Relaxed crystal structures

HfGeSi (Cmcm), relaxed in r2SCAN:
{"group": "Cmcm", "cell": {"a": 3.71, "b": 14.933, "c": 3.69}, "sites": [["Hf", "4c", 0, 0.11, 0.25], ["Si", "4c", 0, 0.7497, 0.25], ["Ge", "4c", 0, 0.4406, 0.25]]}

HfAlSi (Cmcm), relaxed in r2SCAN:
{"group": "Cmcm", "cell": {"a": 3.841, "b": 14.154, "c": 3.732}, "sites": [["Hf", "4c", 0, 0.0917, 0.25], ["Al", "4c", 0, 0.7499, 0.25], ["Si", "4c", 0, 0.4357, 0.25]]}

Hf2GeSi3 (Amm2), relaxed in r2SCAN:
{"group": "Amm2", "cell": {"a": 3.662, "b": 3.685, "c": 14.77}, "sites": [["Hf", "2a", 0, 0, 0.107], ["Hf", "2b", 0.5, 0, 0.8908], ["Si", "2a", 0, 0, 0.7486], ["Si", "2b", 0.5, 0, 0.2492], ["Si", "2a", 0, 0, 0.4401], ["Ge", "2b", 0.5, 0, 0.5528]]}

Hf2Si3As (Amm2), relaxed in r2SCAN:
{"group": "Amm2", "cell": {"a": 3.623, "b": 3.678, "c": 15.223}, "sites": [["Hf", "2a", 0, 0, 0.111], ["Hf", "2b", 0.5, 0, 0.8872], ["Si", "2a", 0, 0, 0.7477], ["Si", "2b", 0.5, 0, 0.2483], ["Si", "2a", 0, 0, 0.4251], ["As", "2b", 0.5, 0, 0.5493]]}

HfZnSi (Pnma), relaxed in r2SCAN:
{"group": "Pnma", "cell": {"a": 6.435, "b": 3.848, "c": 7.679}, "sites": [["Hf", "4c", 0.0133, 0.25, 0.6748], ["Zn", "4c", 0.1701, 0.25, 0.0799], ["Si", "4c", 0.7802, 0.25, 0.113]]}

Hf2Zn2GeSi (Pmn21), relaxed in r2SCAN:
{"group": "Pmn2_1", "cell": {"a": 3.87, "b": 6.471, "c": 7.794}, "sites": [["Hf", "2a", 0, 0.7597, 0.675], ["Hf", "2a", 0, 0.2684, 0.8281], ["Zn", "2a", 0, 0.916, 0.0834], ["Zn", "2a", 0, 0.4256, 0.4219], ["Si", "2a", 0, 0.5298, 0.1166], ["Ge", "2a", 0, 0.0322, 0.3882]]}

Hf2Zn2GeSi (I4mm), relaxed in r2SCAN:
{"group": "I4mm", "cell": {"a": 3.818, "c": 13.584}, "sites": [["Zn", "4b", 0, 0.5, 0], ["Hf", "2a", 0, 0, 0.3298], ["Hf", "2a", 0, 0, 0.663], ["Si", "2a", 0, 0, 0.1355], ["Ge", "2a", 0, 0, 0.8597]]}

HfZnSi (I4/mmm), relaxed in r2SCAN:
{"group": "I4/mmm", "cell": {"a": 3.774, "c": 13.523}, "sites": [["Hf", "4e", 0, 0, 0.1698], ["Zn", "4c", 0, 0.5, 0], ["Si", "4e", 0, 0, 0.3657]]}

Hf2Zn2GeSi (C2/m), relaxed in r2SCAN:
{"group": "C2/m", "cell": {"a": 14.104, "b": 3.815, "c": 7.643, "beta": 105.58}, "sites": [["Hf", "4i", 0.332, 0, 0.1611], ["Hf", "4i", 0.3353, 0, 0.6733], ["Zn", "2b", 0, 0.5, 0], ["Zn", "2d", 0, 0.5, 0.5], ["Zn", "4i", -0.001, 0, 0.2456], ["Si", "4i", 0.137, 0, 0.0685], ["Ge", "4i", 0.1393, 0, 0.5691]]}
